Relaxed surfaces of Pb2ScOsO6 (C2/m)

Miller indices refer to the conventional cell with roughly a = 9.8 Å, b = 5.7 Å, c = 5.7 Å, beta = 125.4°. A slab's termination, or an adsorbate's site, needn't be the most stable one. Unless it was free, the lattice is the bulk crystal's, which may come from another functional.

A (11-1) slab (36 O, 6 Os, 12 Pb and 6 Sc atoms), relaxed in r2SCAN with the first 20 atoms held:
60
Lattice="7.9944 0 0 0.0294 8.0662 0 0 0 25.2725" pbc="T T F"
O 1.917 0.193 11.483
O 5.928 4.227 11.483
O 7.734 1.919 11.711
O 4.243 2.059 11.694
Os 3.997 4.005 11.703
Sc 7.994 4.005 11.703
O 3.751 5.952 11.711
O 0.261 6.092 11.694
Sc 4.012 8.038 11.703
Os 8.009 8.038 11.703
O 2.066 3.784 11.923
O 6.078 7.817 11.923
O 4.243 4 13.649
O 0.261 8.033 13.649
Pb 5.991 2.013 13.681
Pb 2.008 6.046 13.681
Pb 1.974 1.936 13.758
O 7.734 3.982 13.789
Pb 5.986 5.969 13.758
O 3.751 8.015 13.789
O 5.919 0.004 7.486
O 1.937 4.037 7.486
O 3.975 1.916 7.729
O 0.05 2.071 7.734
O 7.987 5.949 7.729
O 4.062 6.104 7.734
Os 0.06 4.011 7.771
Sc 3.976 4.008 7.763
Os 4.071 8.044 7.771
Sc 7.988 8.041 7.763
O 6.082 3.995 7.885
O 2.099 8.029 7.885
Pb 2.011 1.926 9.491
Pb 6.023 5.959 9.491
Pb 6.015 2.035 9.61
O 0.187 4.015 9.615
Pb 2.033 6.068 9.61
O 4.198 8.048 9.615
O 3.793 4.019 9.742
O 7.805 8.052 9.742
O 5.889 0.375 15.533
O 1.906 4.408 15.533
O 3.54 1.866 15.818
O 0.432 2.027 15.806
Sc 4.032 3.959 15.782
Os 7.984 3.961 15.768
O 7.552 5.899 15.818
O 4.444 6.061 15.806
Sc 0.05 7.992 15.782
Os 4.001 7.994 15.768
O 6.078 3.539 15.979
O 2.095 7.572 15.979
Pb 6.006 1.642 17.745
Pb 2.059 2.118 17.72
O 3.459 3.935 17.73
O 0.374 3.979 17.662
Pb 2.024 5.676 17.745
Pb 6.071 6.151 17.72
O 4.386 8.012 17.662
O 7.471 7.968 17.73

A (11-2) slab (60 O, 10 Os, 20 Pb and 10 Sc atoms), relaxed in r2SCAN with the first 38 atoms held:
100
Lattice="9.8091 0 0 -3.1979 10.8756 0 0 0 28.0959" pbc="T T F"
O 1.586 2.124 11.975
O -0.013 7.562 11.975
O 5.927 4.52 12.076
O 4.328 9.958 12.076
Pb 6.553 1.95 12.17
Pb 4.954 7.388 12.17
O 0.61 4.711 12.326
O -0.989 10.148 12.326
Os 0.012 2.911 12.829
Os -1.587 8.349 12.829
O 9.223 1.112 13.332
O 7.624 6.549 13.332
Pb 3.28 3.872 13.488
Pb 1.681 9.31 13.488
O 3.906 1.302 13.582
O 2.307 6.74 13.582
O 8.247 3.698 13.683
O 6.648 9.136 13.683
Sc 6.563 4.881 14.048
Sc 4.964 10.318 14.048
O 6.478 0.625 14.413
O 4.879 6.063 14.413
O 1.011 3.021 14.514
O -0.588 8.459 14.514
Pb 1.637 0.451 14.608
Pb 0.038 5.889 14.608
O 5.502 3.212 14.764
O 3.903 8.65 14.764
Os 4.905 1.412 15.267
Os 3.306 6.85 15.267
O 2.708 5.051 15.77
O 1.109 10.488 15.77
Pb 8.172 2.373 15.926
Pb 6.573 7.811 15.926
O 7.199 5.241 16.02
O 5.6 10.679 16.02
O 3.331 2.2 16.121
O 1.732 7.638 16.121
O 0.903 6.801 7.26
O -1.848 6.979 8.134
Os -0.328 6.038 8.275
Pb 3.068 6.591 8.538
O -0.709 4.269 8.558
Pb 4.902 1.398 8.72
O 3.822 4.386 8.784
O 2.224 9.846 8.78
O -0.065 1.406 9.044
Sc 8.161 2.523 9.287
Sc 6.437 7.785 9.356
Pb 1.645 2.789 9.512
O 6.422 3.594 9.522
O 5.007 9.16 9.501
O 2.874 0.625 9.635
O 1.112 5.833 9.573
Pb 0.224 9.199 9.771
O 6.983 0.844 9.922
O 5.471 6.231 9.897
Os 4.881 4.398 10.343
Os 3.351 9.822 10.328
O 2.796 7.972 10.738
O 4.364 2.563 10.86
Pb 6.504 10.847 10.913
O 7.28 8.206 11.073
O 8.717 2.876 11.201
Pb 8.138 5.307 11.217
O 3.391 5.24 11.332
O 1.703 10.46 11.27
Sc 3.276 0.929 11.646
Sc 1.672 6.332 11.582
Sc 1.64 3.394 16.45
Sc 0.046 8.867 16.514
O 0.015 4.739 16.826
O -1.673 9.959 16.764
O 6.009 1.447 16.895
Pb 3.39 9.893 16.879
O 4.247 6.994 17.022
O 0.552 1.761 17.236
Pb 5.023 4.352 17.183
O -1.078 7.227 17.358
Os 8.176 5.377 17.768
Os -3.162 10.801 17.752
O 7.742 3.48 18.174
O 6.056 8.968 18.198
Pb 1.494 6 18.325
O 2.042 3.698 18.461
O 0.606 9.366 18.523
O 8.303 0.729 18.573
Pb 3.271 1.535 18.584
O 6.52 6.039 18.595
Sc 5.091 7.415 18.74
Sc 6.564 1.801 18.808
O 4.981 2.917 19.052
O -0.506 5.353 19.316
O -2.104 10.813 19.312
Pb 0.014 2.926 19.376
O 5.625 0.055 19.538
Pb -1.35 8.608 19.558
Os 2.046 9.162 19.82
O 3.566 8.221 19.961
O 0.815 8.399 20.837

A (100) slab (24 O, 4 Os, 8 Pb and 4 Sc atoms), relaxed in r2SCAN with the first 17 atoms held:
40
Lattice="5.6839 0 0 0 5.7235 0 0 0 29.2121" pbc="T T F"
Os 2.842 2.821 11.7
Sc 0 5.682 11.7
O 1.464 4.194 11.953
O 4.22 4.194 11.953
O 2.842 2.499 13.63
Pb 0 2.865 13.689
Pb 2.842 5.618 13.708
O 0 0.26 13.768
O 1.378 4.288 15.444
O 4.306 4.288 15.444
Sc 2.842 2.8 15.697
Os 0 5.662 15.697
O 1.378 1.312 15.95
O 4.306 1.312 15.95
O 0 5.34 17.627
Pb 0 2.736 17.705
Pb 2.842 5.706 17.687
O 1.365 4.325 7.53
O 4.32 4.325 7.53
Sc 2.841 2.897 7.788
Os 0 5.623 7.792
O 1.375 1.341 7.926
O 4.309 1.341 7.926
Pb 2.841 0.077 9.543
Pb 5.683 2.696 9.583
O 0.001 5.457 9.628
O 2.842 3.103 9.752
O 1.462 1.451 11.438
O 4.222 1.451 11.438
O 2.903 3.153 17.785
O 4.128 1.245 19.375
O 1.407 1.567 19.398
Os 2.905 2.76 19.695
Sc 0.009 5.625 19.703
O 4.549 3.865 20.005
O 1.787 4.386 20.028
O 3.022 2.238 21.602
O 0.214 0.493 21.669
Pb 5.293 2.659 21.889
Pb 2.386 5.718 21.879

A (11-1) slab (72 O, 12 Os, 24 Pb and 12 Sc atoms), relaxed in r2SCAN with the first 56 atoms held:
120
Lattice="8.0663 0 0 -0.0582 15.9887 0 0 0 27.1392" pbc="T T F"
Pb 6.067 1.996 11.515
O 8.048 3.751 11.483
Pb 2.019 5.994 11.515
O 4 7.748 11.483
Pb 6.038 9.991 11.515
O 8.019 11.746 11.483
Pb 1.99 13.988 11.515
O 3.971 15.743 11.483
O 8.042 0.261 11.623
Pb 1.957 2.015 11.591
O 3.995 4.258 11.623
Pb 5.975 6.013 11.591
O 8.013 8.255 11.623
Pb 1.928 10.01 11.591
O 3.966 12.252 11.623
Pb 5.946 14.007 11.591
O 4.219 2.081 13.35
O 0.171 6.079 13.35
O 4.19 10.076 13.35
O 0.142 14.073 13.35
Sc 4.005 0.015 13.57
Os 8.038 0.015 13.57
O 1.918 0.268 13.578
O 2.045 3.759 13.561
Os 3.991 4.012 13.57
Sc 8.024 4.012 13.57
O 5.936 4.265 13.578
O 6.064 7.756 13.561
Sc 3.976 8.009 13.57
Os 8.009 8.009 13.57
O 1.888 8.262 13.578
O 2.016 11.753 13.561
Os 3.962 12.006 13.57
Sc 7.995 12.006 13.57
O 5.907 12.259 13.578
O 6.035 15.75 13.561
O 7.81 1.945 13.789
O 3.762 5.942 13.789
O 7.781 9.939 13.789
O 3.733 13.937 13.789
Pb 2.006 2.011 15.548
O 3.987 3.766 15.516
Pb 6.025 6.008 15.548
O 8.005 7.763 15.516
Pb 1.977 10.005 15.548
O 3.958 11.76 15.516
Pb 5.996 14.003 15.548
O 7.976 15.757 15.516
Pb 5.962 2.03 15.624
Pb 1.914 6.027 15.624
Pb 5.933 10.024 15.624
Pb 1.885 14.021 15.624
O 3.981 0.275 15.656
O 8 4.272 15.656
O 3.952 8.27 15.656
O 7.971 12.267 15.656
Pb 2.317 1.956 7.546
O 4.007 3.43 7.544
O 4.034 0.456 7.649
Pb 5.821 2.001 7.594
O 0.033 4.406 7.621
Pb 1.855 6.036 7.603
Pb 6.406 6.034 7.601
O 0.08 7.405 7.554
O 0.382 2.076 9.3
O 4.337 6.103 9.328
O 6.121 3.582 9.449
Sc 0.01 8.141 9.418
O 5.936 8.248 9.439
O 0.186 10.136 9.395
O 4.225 14.076 9.399
O 6.003 0.4 9.501
Os -0.007 3.985 9.51
Sc 4.024 4.014 9.487
O 1.921 4.451 9.517
O 2.117 7.666 9.511
Os 3.954 15.966 9.516
Os 4.065 8.028 9.644
O 6.093 11.827 9.643
Sc 4.008 12.077 9.63
O 1.893 12.218 9.624
O 2.013 15.783 9.555
O 3.82 9.922 9.729
Os -0.035 12.014 9.653
O 7.838 13.946 9.716
Sc -0.026 15.975 9.66
O 3.678 1.956 9.818
O 7.611 5.9 9.772
O 4.274 14.062 17.321
O 0.114 2.072 17.423
O 4.132 6.096 17.411
O 0.341 10.118 17.368
Sc 7.978 0.043 17.479
O 6.059 3.799 17.515
Sc 3.944 3.941 17.509
Os 7.988 4.004 17.486
O 1.859 4.191 17.497
Os 3.887 7.99 17.495
Os 3.998 0.051 17.623
O 5.939 0.235 17.585
O 5.836 8.352 17.628
O 6.032 11.567 17.623
Os 7.96 12.033 17.63
O 1.949 15.618 17.638
O 3.727 1.942 17.741
O 7.766 5.881 17.745
O 2.016 7.77 17.7
Sc 7.942 7.877 17.721
Sc 3.928 12.003 17.652
O 1.831 12.436 17.69
O 3.615 9.915 17.811
O 7.571 13.942 17.84
Pb 1.546 9.983 19.538
Pb 6.097 9.982 19.536
O 7.919 11.612 19.518
Pb 2.131 14.016 19.545
O 3.918 15.562 19.491
O 7.872 8.613 19.585
O 3.945 12.588 19.595
Pb 5.635 14.061 19.593
